Relaxed point defects in K3BN2 (P21/c)

Each is one defect in a periodic cell, named by the atoms that it adds and removes. Nearby atoms may have rearranged, and its site needn't be the most stable one. Unless it was free, the lattice is the bulk crystal's, which may come from another functional.

One N vacancy (B12K36N23, charge -1), loosely relaxed in r2SCAN:
71
Lattice="6.4461 -8.6337 -0.0005 3.2063 8.6337 -8.3738 3.2399 8.6337 8.3733" pbc="T T T"
N 9.187 1.547 -7.494
K 4.132 6.126 -6.841
N 4.996 3.543 -6.498
N 6.143 7.827 -6.135
K 6.95 1.788 -5.761
B 7.236 7.179 -5.675
N 8.332 -2.265 -5.267
N 8.323 6.499 -5.261
K 3.505 8.913 -5.165
K 9.721 4.002 -4.26
K 3.3 4.022 -4.219
K 6.444 4.629 -4.219
K 6.155 -0.212 -3.159
K 6.081 8.388 -3.222
N 7.794 2.277 -3.119
N 7.798 10.817 -2.971
B 8.831 1.531 -2.676
B 2.443 1.566 -2.702
K 2.617 6.842 -2.602
K 9.039 6.853 -2.639
N 3.544 0.886 -2.316
N 9.873 0.792 -2.239
N 4.718 5.219 -2.066
N 10.936 5.162 -1.656
B 5.756 5.918 -1.562
K 5.399 11.204 -1.612
B 5.631 -2.782 -1.516
K 5.464 2.63 -1.545
B 5.661 14.421 -1.417
N 6.701 -2.074 -1.092
K 8.407 4.027 -0.951
N 6.779 6.619 -1.024
K 8.39 12.645 -0.981
K 1.865 3.981 -0.893
K 1.697 0.304 -0.087
K 8.107 9.027 -0.092
K 8.128 0.192 -0.032
K 11.065 8.018 -0.022
K 4.83 -0.212 0.068
K 4.802 8.311 0.087
K 4.201 -3.665 0.906
K 4.898 4.734 0.915
N 6.313 2.016 1.066
K 10.948 4.472 1.083
N 6.133 10.684 1.079
B 6.213 -5.868 1.236
B 7.345 2.756 1.521
B 7.181 11.437 1.477
K 7.411 -2.769 1.574
K 7.587 6.12 1.61
N 8.363 3.517 1.981
N 2.918 7.741 2.335
N 9.428 7.85 2.406
K 10.281 1.688 2.668
K 3.941 1.76 2.675
B 4.075 7.141 2.693
B 10.503 7.115 2.755
N 5.239 6.554 3.056
K 6.859 0.171 3.179
K 6.853 8.95 3.207
K 6.529 3.934 4.138
K 9.66 4.646 4.277
K 3.397 4.867 4.461
K 9.38 -0.255 5.224
N 4.587 10.891 5.29
B 5.696 1.463 5.683
K 5.938 6.95 5.711
N 6.796 0.744 5.984
N 7.799 5.15 6.428
K 8.623 2.566 6.735
N 3.618 6.437 7.164

One B vacancy (B11K36N24, charge -3), loosely relaxed in r2SCAN:
71
Lattice="6.4461 -8.6337 -0.0005 3.2063 8.6337 -8.3738 3.2399 8.6337 8.3733" pbc="T T T"
N 8.749 1.908 -7.396
K 4.215 6.209 -6.877
N 4.843 3.589 -6.408
N 6.142 7.893 -6.033
K 6.721 1.683 -5.729
B 7.215 7.129 -5.735
N 8.328 -2.329 -5.207
K 9.726 0.184 -5.198
K 9.758 3.384 -5.203
K 6.527 4.55 -4.247
K 3.309 4.05 -4.123
K 6.079 8.411 -3.27
K 6.086 -0.214 -3.134
N 7.737 2.16 -3.074
K 9.08 6.698 -2.813
B 8.827 1.475 -2.678
B 2.423 1.586 -2.666
K 2.617 6.785 -2.544
N 9.899 0.756 -2.269
N 3.547 0.91 -2.341
N 4.832 5.277 -2.121
N 10.877 5.078 -1.666
K 5.397 11.204 -1.685
B 5.855 5.971 -1.587
B 5.603 -2.721 -1.48
K 5.4 2.673 -1.484
B 5.594 14.348 -1.43
N 6.758 14.976 -1.176
N 6.668 -2.003 -1.065
N 6.868 6.698 -1.071
K 8.423 4.01 -1.041
K 8.356 12.647 -0.928
K 1.496 3.973 -0.695
K 8.223 9.019 -0.169
K 8.12 0.253 -0.073
K 4.668 -0.256 0.081
K 11.172 8.121 0.056
K 4.834 8.326 0.055
K 1.694 1.262 0.557
K 4.427 -4.148 0.9
K 4.668 4.735 0.928
N 6.348 2.022 1.043
N 6.153 10.603 1.005
K 10.994 4.507 1.079
B 7.362 2.775 1.509
K 7.489 6.063 1.545
B 7.116 11.417 1.491
K 7.541 -2.59 1.595
N 2.445 3.696 1.853
N 8.387 3.527 1.968
N 3.016 7.865 2.332
N 9.352 7.68 2.483
K 4.08 1.809 2.71
K 10.33 1.765 2.69
B 4.118 7.201 2.745
B 10.461 6.997 2.816
N 5.098 -2.249 2.92
K 6.867 0.152 3.087
N 5.223 6.55 3.16
K 6.823 8.894 3.223
K 6.439 4.09 4.135
K 9.613 4.6 4.335
K 3.148 4.774 4.26
K 9.42 -0.253 5.315
N 4.563 10.911 5.332
N 4.633 2.248 5.416
B 5.698 1.439 5.589
N 6.749 0.625 5.795
K 5.835 6.995 5.895
N 7.788 5.19 6.464
K 8.478 2.481 6.759

One interstitial K atom (B12K37N24, charge +1), relaxed in r2SCAN:
73
Lattice="6.4461 -8.6337 -0.0005 3.2063 8.6337 -8.3738 3.2399 8.6337 8.3733" pbc="T T T"
K 4.191 6.027 -6.905
N 5.125 3.508 -6.554
N 5.988 7.955 -6.02
K 7.048 1.779 -5.785
B 7.094 7.237 -5.713
N 8.195 6.527 -5.374
N 8.267 -2.405 -5.291
K 3.216 8.628 -5.32
K 3.229 3.904 -4.279
K 9.499 4.277 -4.338
K 5.101 10.634 -4.269
K 6.311 4.654 -4.21
K 6.151 -0.312 -3.248
N 7.876 2.223 -3.174
K 6.109 8.095 -3.139
B 8.938 1.5 -2.761
B 2.432 1.475 -2.666
K 2.627 6.819 -2.647
K 9.031 6.939 -2.628
N 3.563 9.404 -2.359
N 3.537 0.797 -2.283
N 4.605 5.111 -1.954
N 10.944 5.099 -1.997
K 5.513 2.538 -1.654
B 5.574 14.435 -1.571
B 5.633 -2.83 -1.53
B 5.691 5.766 -1.49
K 5.431 11.229 -1.344
N 6.742 -2.146 -1.174
N 6.657 15.141 -1.175
K 8.405 12.645 -1.069
K 1.999 4.02 -1.008
K 8.38 3.998 -1.01
N 6.764 6.446 -1.034
K 8.171 0.273 -0.136
K 1.633 0.369 -0.066
K 4.797 -0.429 -0.029
K 11.187 8.291 -0.035
K 8.099 8.956 -0.032
K 4.832 8.23 0.085
K 4.469 -4.039 0.949
N 6.332 2.031 0.933
K 4.593 4.635 0.947
K 10.892 4.552 0.976
N 6.198 -6.5 1.13
N 6.183 10.685 1.177
B 7.286 -5.789 1.49
K 7.42 -2.555 1.479
B 7.351 2.75 1.452
B 7.274 11.418 1.49
K 7.54 6.036 1.589
N 1.939 3.539 1.877
N 8.375 3.468 1.956
N 9.5 7.819 2.23
K 4.098 1.742 2.3
N 2.931 7.763 2.309
B 10.489 7.008 2.658
B 4.07 7.13 2.668
K 3.864 10.331 2.654
N 5.195 6.473 3.023
K 6.847 0.263 3.167
K 6.838 8.874 3.219
K 6.506 3.966 4.113
K 3.204 4.864 4.182
K 9.633 4.544 4.295
N 4.409 2.201 5.149
K 9.348 -0.227 5.159
N 4.561 10.787 5.345
B 5.506 1.542 5.598
K 5.827 6.891 5.725
N 6.609 0.908 6.055
N 7.754 5.133 6.49
K 8.662 2.566 6.837

N in place of one B atom (B11K36N25, charge +2), loosely relaxed in r2SCAN:
72
Lattice="6.4461 -8.6337 -0.0005 3.2063 8.6337 -8.3738 3.2399 8.6337 8.3733" pbc="T T T"
K 4.143 6.002 -6.829
N 5.107 3.491 -6.525
N 6.114 7.83 -6.119
K 6.979 1.765 -5.738
B 7.219 7.172 -5.697
N 8.322 -2.262 -5.276
N 8.312 6.475 -5.313
K 3.499 8.719 -5.111
K 3.251 3.95 -4.281
K 9.675 4.139 -4.101
K 6.347 4.7 -4.143
K 6.133 -0.305 -3.185
N 7.819 2.317 -3.176
K 6.085 8.395 -3.173
B 8.883 1.58 -2.778
B 2.398 1.517 -2.631
K 2.617 6.894 -2.612
K 8.977 6.94 -2.637
N 9.95 0.851 -2.382
N 3.484 0.807 -2.251
N 4.571 5.143 -1.927
N 10.958 5.198 -1.85
K 5.478 2.558 -1.636
B 5.688 -2.833 -1.455
B 5.64 5.861 -1.515
K 5.407 11.213 -1.508
B 5.651 14.459 -1.492
N 6.778 -2.138 -1.056
K 2.069 4.111 -1.09
N 6.703 6.565 -1.069
K 8.35 4.072 -0.96
K 8.378 12.639 -1.012
K 1.679 0.106 -0.171
K 8.165 0.382 -0.088
K 11.016 8.014 -0.081
K 4.855 -0.306 0.045
K 8.04 9.011 -0.041
K 4.786 8.301 0.082
K 4.231 -3.782 0.948
K 4.788 4.639 0.915
K 10.899 4.514 1.016
N 6.169 2.061 1.075
N 6.141 10.729 1.148
N 6.331 -6.496 1.159
N 7.269 -5.865 1.522
B 7.243 2.771 1.493
B 7.243 11.429 1.493
K 7.425 -2.486 1.558
K 7.526 6.096 1.587
N 1.758 3.405 1.889
N 8.317 3.476 1.906
N 2.954 7.757 2.305
N 9.452 7.858 2.288
K 3.948 1.709 2.639
K 10.268 1.721 2.676
B 4.043 7.052 2.686
B 10.507 7.116 2.695
N 5.131 6.347 3.073
K 6.863 0.303 3.225
K 6.772 8.901 3.22
K 6.552 3.971 4.132
K 9.641 4.64 4.25
K 3.281 4.713 4.387
K 9.387 -0.295 5.16
N 4.536 2.253 5.253
N 4.548 10.863 5.375
B 5.609 1.545 5.674
K 5.917 6.85 5.693
N 6.687 0.856 6.113
N 7.832 5.119 6.515
K 8.639 2.572 6.776
N 3.566 6.495 7.219

B in place of one N atom (B13K36N23, charge -2), loosely relaxed in r2SCAN:
72
Lattice="6.4461 -8.6337 -0.0005 3.2063 8.6337 -8.3738 3.2399 8.6337 8.3733" pbc="T T T"
N 9.015 1.789 -7.429
K 4.181 6.11 -6.845
N 5.021 3.504 -6.436
N 6.146 7.74 -6.1
K 6.985 1.724 -5.69
B 7.243 7.085 -5.674
N 8.304 -2.274 -5.292
N 8.34 6.433 -5.238
K 3.606 9.014 -5.207
K 3.274 4.015 -4.226
K 9.666 3.99 -4.186
K 6.412 4.632 -4.189
K 6.083 -0.194 -3.205
K 6.092 8.415 -3.25
N 7.724 2.217 -3.007
B 2.429 1.54 -2.764
K 2.603 6.914 -2.67
B 8.819 1.522 -2.632
K 9.057 6.883 -2.631
N 3.528 0.844 -2.404
N 9.904 0.829 -2.222
N 4.658 5.229 -2.019
N 10.936 5.146 -1.725
K 5.446 11.218 -1.65
B 5.619 -2.718 -1.519
K 5.359 2.617 -1.476
B 5.711 5.923 -1.539
B 5.64 14.426 -1.444
N 6.662 -1.947 -1.148
K 1.884 4.135 -1.077
N 6.756 6.638 -1.07
K 8.372 4.037 -0.961
K 8.47 12.683 -0.927
K 8.097 0.291 -0.065
K 8.174 9.024 -0.094
K 1.687 0.467 -0.023
K 11.16 8.139 0.028
K 4.79 8.332 0.049
K 4.724 -0.241 0.087
K 4.618 -4.083 1.011
K 10.958 4.521 1.037
K 4.56 4.613 0.962
N 6.288 2.047 1.103
N 6.168 10.678 1.051
B 6.845 -6.046 1.346
K 7.435 -2.472 1.535
B 7.329 2.79 1.523
K 7.458 6.05 1.548
B 7.212 11.414 1.494
B 1.744 3.307 1.824
N 8.375 3.536 1.945
N 3.023 7.847 2.322
N 9.358 7.77 2.352
K 10.3 1.767 2.625
K 3.973 1.67 2.713
B 4.102 7.137 2.716
B 10.458 7.077 2.718
N 5.185 6.433 3.11
K 6.877 0.221 3.19
K 6.793 8.892 3.166
K 6.483 3.985 4.135
K 3.235 4.7 4.33
K 9.62 4.658 4.269
K 9.41 -0.268 5.221
N 4.581 10.873 5.225
N 4.656 2.23 5.418
B 5.751 1.492 5.691
K 5.886 6.918 5.785
N 6.837 0.748 5.982
N 7.813 5.149 6.473
K 8.703 2.561 6.779
N 3.576 6.451 7.212
